Relaxed point defects in Li3PO4 (Pmn21)

Each is one defect in a periodic cell, named by the atoms that it adds and removes. Nearby atoms may have rearranged, and its site needn't be the most stable one. Unless it was free, the lattice is the bulk crystal's, which may come from another functional.

One interstitial H atom (HLi48O64P16, charge +1), loosely relaxed in r2SCAN:
129
Lattice="-6.0866 0 9.6606 6.0866 0 9.6606 -6.0866 10.4259 0" pbc="T T T"
O -6.065 9.501 1.554
O -1.765 1.631 1.915
O -3.031 4.667 1.936
O -4.296 6.855 1.885
Li -0.019 0.822 2.39
Li -1.529 3.509 2.37
P -3.034 6.134 2.404
Li -4.551 8.706 2.366
O -3.038 6.198 3.949
O -3.045 0.941 3.962
O 0.027 0.539 4.337
O -1.253 3.572 4.308
O -4.853 8.745 4.306
O -7.38 8.808 4.32
Li -4.646 6.855 4.749
Li -1.455 6.9 4.741
Li -1.497 1.702 4.787
Li 1.509 1.673 4.791
P 0.014 4.291 4.819
Li -3.034 4.4 4.753
P -6.101 9.502 4.827
Li -3.189 8.965 5.18
O -6.101 4.281 6.346
O 0.006 4.281 6.358
O -6.086 9.479 6.367
O -1.78 1.637 6.731
O 1.789 1.611 6.708
O -4.315 1.653 6.733
O -3.042 4.705 6.712
O -7.863 6.854 6.722
O -4.3 6.905 6.679
O -1.78 6.906 6.67
O -3.056 9.839 6.829
O -9.152 9.881 6.756
Li -0.002 0.828 7.187
P -3.051 0.923 7.239
Li -4.544 3.537 7.188
Li -1.545 3.528 7.181
Li 1.543 3.506 7.194
Li -6.093 6.048 7.188
Li 0.006 6.045 7.187
P -3.038 6.167 7.197
Li -7.636 8.722 7.193
P 3.041 0.899 7.262
Li -4.611 8.722 7.305
Li -1.512 8.733 7.287
O -3.034 6.202 8.736
O -3.048 0.95 8.783
O 3.04 0.966 8.797
O -7.343 3.583 9.139
O -4.807 3.585 9.136
O -1.27 3.602 9.123
O 1.264 3.593 9.128
O -7.343 8.799 9.142
O -6.078 0.571 9.191
O 0.009 0.563 9.151
O -6.073 5.77 9.157
O -0.002 5.785 9.151
O -4.818 8.8 9.191
O -1.27 8.816 9.179
Li -1.48 1.733 9.543
Li -9.133 9.571 9.507
Li -4.586 1.729 9.6
Li 1.506 1.73 9.624
Li 4.581 1.721 9.637
P -6.076 4.306 9.647
P -0.001 4.321 9.636
Li -3.036 4.426 9.584
Li 3.045 4.396 9.609
Li -7.581 6.916 9.601
Li -4.574 6.924 9.62
Li -1.503 6.935 9.622
Li 1.505 6.925 9.606
Li -3.045 9.618 9.632
P -6.09 9.535 9.665
P 0.005 9.531 9.675
O -6.075 4.267 11.188
O 0 4.285 11.178
O -6.107 9.531 11.207
O -1.756 1.633 11.51
O -4.312 6.856 11.55
O -9.114 9.853 11.461
O 1.793 1.654 11.561
O -3.043 4.674 11.565
O -7.845 6.849 11.559
O -1.779 6.86 11.552
O -3.05 9.88 11.594
O -4.276 1.63 11.675
P -2.995 0.864 11.952
Li 0.057 0.867 12.013
Li -4.538 3.541 12.042
Li -1.537 3.539 12.005
Li 1.541 3.527 12.02
Li -6.069 6.025 12.004
Li -0.006 6.049 12
Li -7.619 8.695 11.951
Li -4.561 8.726 12.002
Li -1.541 8.728 12.028
P 3.048 0.918 12.081
P -3.044 6.137 12.061
O -2.864 0.731 13.571
O -3.052 6.164 13.601
H -8.344 10.328 13.734
O -4.939 8.78 13.94
O 0.015 0.62 14.006
O -4.804 3.555 13.981
O -1.281 3.58 13.955
O 1.256 3.598 13.958
O -6.066 5.751 13.971
O -0.034 5.768 13.967
O -7.491 8.995 13.961
Li -3.047 4.419 14.447
Li -4.586 6.917 14.441
Li -1.522 6.929 14.441
Li -3.07 9.601 14.438
Li 1.537 1.75 14.456
Li -1.425 1.795 14.525
P -0.015 4.312 14.467
P -6.123 9.586 14.488
O -6.122 9.512 16.018
O -1.777 1.607 16.392
O -3.044 4.668 16.404
O -4.309 6.859 16.377
Li 0.007 0.849 16.894
Li -1.546 3.515 16.873
P -3.044 6.132 16.893
Li -4.569 8.722 16.857
O -3.043 6.162 18.434
O -4.833 8.8 18.794

One interstitial H atom (HLi120O160P40, charge -1), loosely relaxed in r2SCAN:
321
Lattice="-6.0866 -10.4259 -9.6606 -6.0866 10.4259 -9.6606 6.0866 0 -14.491" pbc="T T T"
Li -6.086 0.831 -31.448
O -4.823 -1.644 -29.501
O -6.088 0.541 -29.483
Li -4.591 -3.523 -29.028
P -6.087 -0.921 -28.99
Li -4.584 1.693 -29.025
O -6.089 -0.94 -27.449
O -3.04 -5.759 -27.068
O -4.311 -3.577 -27.089
O -3.05 -0.546 -27.072
O -4.313 1.641 -27.087
O -3.019 4.659 -27.054
P -3.044 -4.298 -26.577
Li -4.547 -1.705 -26.613
Li -6.086 0.831 -26.618
P -3.045 0.917 -26.578
Li -4.551 3.534 -26.632
P -3.007 6.121 -26.556
O -3.043 -4.269 -25.037
O -3.041 0.946 -25.039
O -3.006 6.135 -25.013
O -1.263 -6.842 -24.678
O -7.353 -1.629 -24.673
O -4.821 -1.631 -24.675
O -1.267 -1.631 -24.7
O -6.087 0.554 -24.653
O -4.822 3.591 -24.688
O -1.255 3.574 -24.671
O -1.258 8.793 -24.669
Li -1.495 -8.713 -24.195
Li -3.039 -6.033 -24.199
Li -4.575 -3.502 -24.187
Li -1.502 -3.495 -24.202
P -6.085 -0.909 -24.16
Li -9.128 -0.822 -24.203
Li -3.038 -0.821 -24.204
Li -7.585 1.718 -24.204
Li -4.581 1.718 -24.208
Li -1.492 1.696 -24.182
Li -3.035 4.373 -24.2
Li -1.487 6.917 -24.188
O 0.003 -6.155 -22.628
O -6.086 -0.936 -22.62
O 0 -0.949 -22.648
O -6.085 4.288 -22.637
O 0.004 4.266 -22.614
O 0.004 9.488 -22.615
O -1.773 -8.791 -22.254
O -1.78 -3.569 -22.277
O -3.07 -0.534 -22.258
O -7.859 1.638 -22.26
O -1.781 1.631 -22.257
O -4.315 1.654 -22.279
O -3.04 -5.759 -22.235
O -4.305 -3.578 -22.248
O -9.125 -0.548 -22.235
O -3.035 4.654 -22.233
O -1.771 6.843 -22.248
Li -1.537 -6.912 -21.778
Li -6.075 -4.38 -21.782
Li 0.002 -4.367 -21.816
Li -7.62 -1.704 -21.781
Li -4.537 -1.701 -21.776
Li -1.547 -1.668 -21.773
Li -6.074 0.834 -21.79
P -3.055 0.923 -21.751
Li -7.618 3.516 -21.792
Li -4.55 3.512 -21.79
Li -1.529 3.483 -21.767
Li -0.001 6.023 -21.779
Li -1.539 8.717 -21.785
P -3.031 -4.294 -21.74
Li -0.001 0.732 -21.654
P -9.124 0.916 -21.746
P -3.038 6.117 -21.744
O -3.024 -4.273 -20.202
O -9.126 0.945 -20.206
O -3.082 0.968 -20.215
O -3.046 6.144 -20.203
O 0.001 -4.717 -19.923
O -1.378 -1.544 -19.911
O 1.378 -1.544 -19.912
O -1.267 -6.889 -19.839
O 1.267 -6.889 -19.84
O -4.816 -6.843 -19.839
O -6.08 -4.656 -19.817
O -7.358 -1.631 -19.841
O -4.829 -1.629 -19.84
O 0 0.44 -19.766
O -6.098 0.557 -19.82
O -7.357 3.589 -19.846
O -4.83 3.588 -19.847
O -1.267 3.555 -19.83
O 1.263 3.553 -19.83
O -0.003 5.742 -19.818
O -6.093 5.775 -19.828
O -1.267 8.783 -19.841
Li -1.506 -8.733 -19.366
P 0 -6.139 -19.363
Li -3.025 -6.027 -19.367
Li -7.585 -3.505 -19.365
Li -4.558 -3.5 -19.362
Li -1.436 -3.416 -19.364
Li 1.438 -3.416 -19.362
Li -9.128 -0.822 -19.375
Li -3.03 -0.793 -19.38
Li -1.453 1.588 -19.366
Li 1.453 1.586 -19.365
Li -7.591 1.716 -19.368
Li -4.59 1.716 -19.357
Li -3.036 4.361 -19.375
Li -4.584 6.919 -19.372
Li -1.502 6.903 -19.37
P -6.084 -6.12 -19.33
P -6.092 -0.906 -19.329
P -6.092 4.313 -19.334
P -0.002 4.276 -19.323
P 0 -1.124 -19.227
H 0.001 -2.585 -18.685
O -6.095 -6.155 -17.79
O 0 -6.12 -17.82
O -6.098 -0.937 -17.789
O -6.094 4.286 -17.794
O -0.002 4.271 -17.781
O 0.001 -0.771 -17.682
O -4.309 -8.792 -17.428
O -1.777 -8.787 -17.425
O -3.067 -5.767 -17.394
O -7.875 -3.585 -17.425
O -4.352 -3.593 -17.41
O -1.831 -3.566 -17.399
O 1.834 -3.566 -17.396
O -9.131 -0.551 -17.409
O -3.065 -0.533 -17.395
O 3.065 -0.537 -17.392
O -10.397 1.635 -17.431
O -7.869 1.638 -17.427
O -4.339 1.643 -17.413
O -1.817 1.675 -17.414
O 1.818 1.673 -17.412
O -3.053 4.669 -17.407
O -4.313 6.855 -17.427
O -1.782 6.85 -17.427
O -3.042 9.878 -17.405
Li 0.001 -4.289 -17.057
Li -4.557 -6.92 -16.952
Li -1.533 -6.892 -16.971
Li -6.102 -4.391 -16.956
Li -10.633 -1.71 -16.952
Li -7.629 -1.71 -16.955
Li -4.546 -1.705 -16.963
Li -1.505 -1.671 -16.969
Li 1.505 -1.673 -16.967
Li -6.093 0.828 -16.959
Li 0 0.914 -16.976
Li -7.632 3.518 -16.951
Li -4.557 3.512 -16.956
Li -1.549 3.517 -16.956
Li 1.545 3.515 -16.956
Li -6.097 6.05 -16.953
Li -0.001 6.037 -16.959
Li -4.552 8.727 -16.952
Li -1.541 8.721 -16.951
P -3.042 -9.511 -16.914
P -3.078 -4.303 -16.899
P -9.133 0.911 -16.917
P -3.062 0.927 -16.907
P 3.062 0.924 -16.904
P -3.049 6.129 -16.915
O -3.041 -9.482 -15.374
O -9.136 -4.285 -15.37
O -3.078 -4.287 -15.357
O -9.134 0.935 -15.377
O -3.062 0.955 -15.365
O 3.062 0.951 -15.361
O -3.048 6.16 -15.374
O -4.827 -6.844 -15.009
O -1.263 -6.837 -15.025
O -6.095 -4.66 -14.989
O 0 -4.647 -15.016
O -7.358 -1.634 -15.016
O -4.828 -1.628 -15.017
O -1.268 -1.619 -14.999
O 1.269 -1.622 -14.997
O -6.099 0.556 -14.993
O 0.002 0.574 -14.969
O -7.357 3.588 -15.01
O -4.825 3.591 -15.015
O -1.265 3.592 -15.01
O 1.268 3.589 -15.009
O -6.094 5.774 -14.985
O 0.002 5.775 -14.987
O -4.813 8.798 -15.01
Li -1.513 -3.499 -14.57
Li 1.516 -3.503 -14.565
Li -3.042 -0.817 -14.559
Li 3.042 -0.821 -14.554
Li -4.582 -8.715 -14.539
P -6.092 -6.121 -14.496
P 0.001 -6.106 -14.519
Li -3.045 -6.043 -14.546
Li -7.598 -3.509 -14.54
Li -4.597 -3.5 -14.538
P -6.094 -0.907 -14.505
P 0.001 -0.895 -14.498
Li -9.132 -0.829 -14.544
Li -7.599 1.714 -14.542
Li -4.595 1.715 -14.541
Li -1.51 1.711 -14.547
Li 1.513 1.711 -14.542
P -6.091 4.31 -14.498
P 0.002 4.311 -14.499
Li -9.149 4.402 -14.536
Li -3.046 4.388 -14.546
Li -4.589 6.925 -14.534
Li -1.504 6.923 -14.538
O -6.087 -6.147 -12.956
O -6.093 -0.936 -12.965
O 0.001 -0.93 -12.954
O -6.082 4.275 -12.958
O 0.003 4.281 -12.958
O -4.303 -8.788 -12.6
O -3.042 -5.763 -12.579
O -7.867 -3.574 -12.601
O -4.31 -3.579 -12.603
O -1.779 -3.577 -12.611
O 1.787 -3.585 -12.604
O 3.046 -0.552 -12.577
O -3.045 -0.545 -12.585
O -7.868 1.637 -12.606
O -4.313 1.639 -12.604
O -1.782 1.641 -12.601
O 1.785 1.638 -12.594
O -3.041 4.662 -12.576
O -7.819 6.833 -12.574
O -1.772 6.847 -12.594
O -4.301 6.85 -12.594
Li -7.626 -6.918 -12.123
Li -4.546 -6.914 -12.127
Li -6.088 -4.378 -12.13
Li 0.001 -4.376 -12.143
P -3.043 -4.299 -12.093
Li -7.631 -1.7 -12.132
Li -4.547 -1.702 -12.137
Li -1.54 -1.702 -12.138
Li 1.538 -1.707 -12.136
Li -6.089 0.83 -12.136
Li -0.001 0.832 -12.138
P -3.048 0.916 -12.091
P 3.048 0.911 -12.085
Li -7.618 3.504 -12.118
Li -4.546 3.505 -12.119
Li -1.536 3.509 -12.127
Li 1.547 3.515 -12.121
Li -6.071 6.035 -12.118
P -3.037 6.124 -12.082
Li -4.543 8.722 -12.12
O -3.041 -4.27 -10.553
O -3.048 0.944 -10.551
O 3.044 0.933 -10.545
O -3.038 6.15 -10.542
O -6.076 -9.873 -10.154
O -4.82 -6.843 -10.19
O -6.083 -4.657 -10.167
O -4.821 -1.632 -10.211
O -1.264 -1.631 -10.192
O 1.265 -1.633 -10.188
O -6.087 0.549 -10.187
O 0.003 0.553 -10.166
O -4.813 3.573 -10.178
O -1.26 3.585 -10.19
O -6.074 5.758 -10.152
O -4.815 8.792 -10.176
Li -4.578 -8.712 -9.709
P -6.085 -6.119 -9.675
Li -3.047 -6.028 -9.711
Li -4.58 -3.495 -9.715
Li -1.511 -3.5 -9.702
P -6.087 -0.912 -9.69
P -0.001 -0.909 -9.675
Li -3.048 -0.823 -9.719
Li 3.04 -0.831 -9.714
Li -4.593 1.693 -9.692
Li -1.506 1.708 -9.717
Li 1.506 1.709 -9.71
P -6.078 4.295 -9.662
Li -3.041 4.378 -9.709
Li -4.578 6.916 -9.702
P -6.081 9.516 -9.665
O 0 -0.938 -8.135
O -4.304 -3.569 -7.79
O -1.78 -3.577 -7.76
O -3.018 -0.537 -7.769
O -4.306 1.627 -7.767
O -1.772 1.648 -7.788
O -4.315 6.842 -7.761
O -3.045 -5.758 -7.746
O -3.052 4.653 -7.743
Li -4.546 -6.911 -7.288
P -3.054 -4.293 -7.25
Li -4.54 -1.67 -7.283
Li -1.548 -1.701 -7.286
Li -0.01 0.831 -7.301
P -3.033 0.918 -7.26
Li -4.556 3.479 -7.274
Li -1.545 3.502 -7.29
P -3.051 6.114 -7.249
O -3.062 -4.271 -5.713
O -3.006 0.963 -5.724
O -1.256 -1.629 -5.349
O 0.011 0.556 -5.329
O -1.267 3.58 -5.349
Li -1.529 -3.498 -4.868
Li -3.057 -0.796 -4.887
Li -1.499 1.709 -4.863
Li -3.056 4.359 -4.88
P 0.005 -0.906 -4.836
O 0.012 -0.935 -3.296
O -1.747 1.638 -2.918
Li -1.539 -1.706 -2.466
Li 0.007 0.827 -2.463

One interstitial H atom (HLi120O160P40, atomic moments summing to 0.6 μB), loosely relaxed in r2SCAN:
321
Lattice="-6.0866 -10.4259 -9.6606 -6.0866 10.4259 -9.6606 6.0866 0 -14.491" pbc="T T T"
Li -6.087 0.826 -31.445
O -4.821 -1.635 -29.498
O -6.087 0.551 -29.478
Li -4.582 -3.506 -29.022
P -6.087 -0.911 -28.987
Li -4.581 1.697 -29.024
O -6.087 -0.941 -27.447
O -3.043 -5.764 -27.061
O -4.308 -3.579 -27.082
O -3.046 -0.553 -27.063
O -4.309 1.632 -27.084
O -3.023 4.649 -27.055
P -3.042 -4.302 -26.569
Li -4.549 -1.707 -26.609
Li -6.087 0.825 -26.615
P -3.044 0.909 -26.571
Li -4.546 3.51 -26.615
P -3.003 6.109 -26.557
O -3.043 -4.274 -25.029
O -3.043 0.938 -25.031
O -3.017 6.134 -25.017
O -1.267 -6.848 -24.67
O -7.352 -1.634 -24.669
O -4.821 -1.633 -24.668
O -1.265 -1.633 -24.67
O -4.822 3.582 -24.672
O -1.257 3.576 -24.667
O -1.265 8.792 -24.668
O -6.087 0.552 -24.648
Li -1.503 -8.721 -24.195
Li -3.043 -6.039 -24.197
Li -4.582 -3.506 -24.193
Li -1.505 -3.506 -24.192
P -6.087 -0.91 -24.156
Li -9.129 -0.828 -24.199
Li -3.044 -0.826 -24.2
Li -7.591 1.707 -24.196
Li -4.584 1.708 -24.198
Li -1.503 1.705 -24.199
Li -3.038 4.373 -24.193
Li -1.489 6.918 -24.188
O -0.001 -6.157 -22.615
O -6.087 -0.939 -22.615
O 0 -0.936 -22.617
O -6.088 4.274 -22.616
O 0.004 4.27 -22.613
O 0 9.486 -22.615
O -1.778 -8.795 -22.254
O -4.308 -3.579 -22.253
O -7.864 1.633 -22.255
O -4.313 1.636 -22.258
O -1.783 1.637 -22.261
O -1.776 6.845 -22.251
O -3.042 -5.764 -22.229
O -1.779 -3.577 -22.249
O -9.129 -0.554 -22.232
O -3.046 -0.549 -22.234
O -3.042 4.658 -22.23
Li -1.54 -6.923 -21.777
Li -6.083 -4.389 -21.783
Li 0 -4.39 -21.8
Li -7.625 -1.708 -21.78
Li -4.548 -1.706 -21.778
Li -1.541 -1.699 -21.783
Li -6.088 0.826 -21.785
Li 0 0.84 -21.807
Li -7.626 3.506 -21.779
Li -4.549 3.508 -21.779
Li -1.538 3.507 -21.778
Li -0.001 6.037 -21.783
Li -1.539 8.719 -21.779
P -3.044 -4.302 -21.736
P -9.129 0.909 -21.741
P -3.047 0.915 -21.744
P -3.042 6.122 -21.742
O -3.047 -4.275 -20.195
O -9.129 0.938 -20.2
O -3.048 0.946 -20.204
O -3.047 6.153 -20.201
O 0 -4.686 -19.859
O 0 0.596 -19.852
O -1.269 -6.863 -19.834
O 1.269 -6.862 -19.834
O -4.824 -6.848 -19.837
O -6.088 -4.664 -19.817
O -7.353 -1.635 -19.839
O -4.821 -1.634 -19.836
O -1.267 -1.594 -19.844
O 1.266 -1.595 -19.845
O -6.087 0.551 -19.818
O -7.353 3.579 -19.838
O -4.823 3.581 -19.839
O -1.267 3.588 -19.838
O 1.266 3.588 -19.838
O -6.088 5.766 -19.818
O 0 5.772 -19.815
O -1.266 8.791 -19.838
Li -1.507 -8.729 -19.362
Li -3.047 -6.043 -19.364
Li -7.589 -3.507 -19.363
Li -4.588 -3.509 -19.356
Li -1.505 -3.506 -19.369
Li 1.505 -3.507 -19.37
Li -9.129 -0.827 -19.369
Li -3.048 -0.816 -19.371
Li -7.591 1.706 -19.364
Li -4.587 1.709 -19.365
Li -1.512 1.72 -19.369
Li 1.512 1.719 -19.368
Li -3.046 4.389 -19.371
Li -4.584 6.919 -19.364
Li -1.508 6.919 -19.365
P -6.091 -6.127 -19.325
P 0 -6.136 -19.337
P -6.088 -0.911 -19.325
P 0 -0.859 -19.347
P -6.089 4.304 -19.326
P -0.001 4.309 -19.327
H 0 -2.88 -18.259
O -6.094 -6.158 -17.784
O -0.001 -6.14 -17.795
O -6.088 -0.938 -17.785
O 0 -0.85 -17.799
O -6.089 4.276 -17.786
O 0 4.275 -17.785
O -4.31 -8.797 -17.424
O -1.778 -8.794 -17.422
O -3.063 -5.776 -17.393
O -7.868 -3.579 -17.423
O -4.35 -3.594 -17.407
O -1.829 -3.578 -17.403
O 1.83 -3.578 -17.403
O -9.129 -0.555 -17.402
O -3.046 -0.546 -17.406
O 3.046 -0.547 -17.405
O -10.395 1.631 -17.424
O -7.866 1.633 -17.423
O -4.316 1.636 -17.425
O -1.785 1.642 -17.426
O 1.786 1.642 -17.426
O -3.045 4.662 -17.404
O -4.309 6.848 -17.423
O -1.779 6.846 -17.424
O -3.041 9.872 -17.401
Li -1.541 -6.916 -16.955
Li -1.539 -1.693 -16.962
Li 1.538 -1.694 -16.962
Li -6.089 0.826 -16.954
Li -4.549 3.509 -16.952
Li -1.542 3.513 -16.95
Li -6.087 6.04 -16.953
Li -0.001 6.041 -16.954
P -3.044 -9.517 -16.909
Li -4.56 -6.929 -16.945
Li -6.108 -4.398 -16.947
Li 0 -4.392 -16.944
P -3.084 -4.315 -16.896
Li -10.634 -1.707 -16.948
Li -7.626 -1.707 -16.949
Li -4.55 -1.709 -16.949
P -9.13 0.908 -16.911
P -3.049 0.917 -16.913
Li 0 0.875 -16.939
P 3.049 0.915 -16.913
Li -7.626 3.506 -16.948
Li 1.541 3.512 -16.949
P -3.044 6.124 -16.911
Li -4.547 8.72 -16.949
Li -1.538 8.718 -16.948
O -3.044 -9.488 -15.369
O -9.132 -4.273 -15.37
O -3.07 -4.291 -15.356
O -9.128 0.936 -15.37
O -3.044 0.939 -15.372
O 3.044 0.939 -15.372
O -3.043 6.152 -15.37
O -4.829 -6.85 -15.004
O -1.266 -6.845 -15.011
O -6.095 -4.663 -14.982
O -0.001 -4.66 -14.986
O -7.352 -1.634 -15.008
O -4.821 -1.634 -15.007
O -1.262 -1.632 -15.017
O 1.263 -1.632 -15.016
O -6.087 0.552 -14.986
O 0.001 0.558 -14.987
O -7.347 3.578 -15.008
O -4.817 3.578 -15.011
O -1.263 3.579 -15.01
O 1.266 3.579 -15.009
O -6.082 5.762 -14.986
O 0.001 5.765 -14.987
O -4.82 8.791 -15.008
Li -4.584 -8.723 -14.533
P -6.092 -6.125 -14.491
Li -3.049 -6.052 -14.532
P -0.001 -6.123 -14.495
Li -7.595 -3.506 -14.532
Li -4.596 -3.507 -14.526
Li -1.516 -3.51 -14.542
Li 1.515 -3.51 -14.542
P -6.087 -0.911 -14.495
P 0 -0.906 -14.5
Li -9.13 -0.829 -14.539
Li -3.042 -0.827 -14.543
Li 3.043 -0.827 -14.542
Li -7.591 1.705 -14.535
Li -4.582 1.705 -14.535
Li -1.507 1.707 -14.534
Li 1.508 1.707 -14.532
P -6.081 4.3 -14.495
P 0.001 4.303 -14.495
Li -9.125 4.382 -14.535
Li -3.041 4.387 -14.54
Li -4.581 6.919 -14.533
Li -1.503 6.919 -14.534
O -6.09 -6.155 -12.95
O -6.087 -0.94 -12.954
O 0 -0.946 -12.959
O -6.078 4.268 -12.954
O 0.002 4.273 -12.955
O -4.308 -8.794 -12.594
O -3.045 -5.769 -12.568
O -7.864 -3.578 -12.59
O -4.313 -3.582 -12.59
O -1.782 -3.582 -12.595
O 1.78 -3.581 -12.597
O -3.042 -0.555 -12.575
O 3.042 -0.555 -12.573
O -7.864 1.629 -12.594
O -4.307 1.631 -12.595
O -1.777 1.631 -12.595
O 1.778 1.632 -12.593
O -3.039 4.661 -12.572
O -7.823 6.831 -12.577
O -4.302 6.846 -12.594
O -1.771 6.844 -12.592
Li -7.628 -6.92 -12.117
Li -4.549 -6.922 -12.118
Li -6.089 -4.389 -12.119
Li -0.001 -4.385 -12.127
P -3.047 -4.305 -12.08
Li -7.627 -1.705 -12.119
Li -4.547 -1.707 -12.12
Li -1.539 -1.71 -12.121
Li 1.539 -1.709 -12.12
Li -6.085 0.826 -12.127
Li 0.001 0.821 -12.128
P -3.042 0.907 -12.082
P 3.043 0.908 -12.08
Li -7.612 3.497 -12.116
Li -4.54 3.503 -12.118
Li -1.538 3.504 -12.121
Li 1.54 3.506 -12.117
Li -6.064 6.028 -12.118
P -3.038 6.123 -12.081
Li -4.546 8.718 -12.118
O -3.042 -4.274 -10.54
O -3.042 0.935 -10.542
O 3.042 0.934 -10.54
O -3.039 6.15 -10.54
O -6.085 -9.874 -10.156
O -4.821 -6.848 -10.179
O -6.087 -4.664 -10.151
O -4.821 -1.634 -10.179
O -1.265 -1.635 -10.18
O 1.265 -1.635 -10.179
O -6.085 0.552 -10.16
O 0 0.551 -10.16
O -4.816 3.577 -10.176
O -1.268 3.577 -10.182
O -6.076 5.763 -10.154
O -4.821 8.792 -10.177
Li -4.581 -8.72 -9.704
P -6.087 -6.129 -9.664
Li -3.044 -6.04 -9.708
Li -4.581 -3.507 -9.703
Li -1.505 -3.507 -9.703
P -6.086 -0.91 -9.666
P 0 -0.911 -9.667
Li -3.042 -0.829 -9.71
Li 3.042 -0.83 -9.708
Li -4.579 1.704 -9.708
Li -1.503 1.704 -9.707
Li 1.504 1.704 -9.704
P -6.081 4.301 -9.662
Li -3.041 4.386 -9.707
Li -4.577 6.92 -9.703
P -6.087 9.516 -9.664
O 0 -0.941 -8.126
O -4.307 -3.578 -7.759
O -1.778 -3.579 -7.762
O -4.303 1.635 -7.77
O -1.773 1.634 -7.767
O -4.314 6.845 -7.762
O -3.045 -5.765 -7.739
O -3.041 -0.551 -7.743
O -3.045 4.662 -7.74
Li -4.547 -6.922 -7.287
Li -4.546 -1.7 -7.292
Li -1.539 -1.707 -7.287
Li 0 0.823 -7.295
P -3.039 0.913 -7.253
Li -4.545 3.506 -7.286
Li -1.544 3.504 -7.286
P -3.042 -4.302 -7.246
P -3.047 6.125 -7.25
O -3.039 -4.275 -5.705
O -3.04 0.943 -5.713
O -1.265 -1.636 -5.345
O 0 0.55 -5.327
O -1.27 3.577 -5.345
Li -1.498 -3.511 -4.866
Li -3.039 -0.818 -4.88
Li -1.502 1.705 -4.873
Li -3.044 4.389 -4.876
P 0.001 -0.912 -4.834
O 0.002 -0.94 -3.294
O -1.77 1.635 -2.933
Li -1.536 -1.71 -2.458
Li 0.003 0.825 -2.462
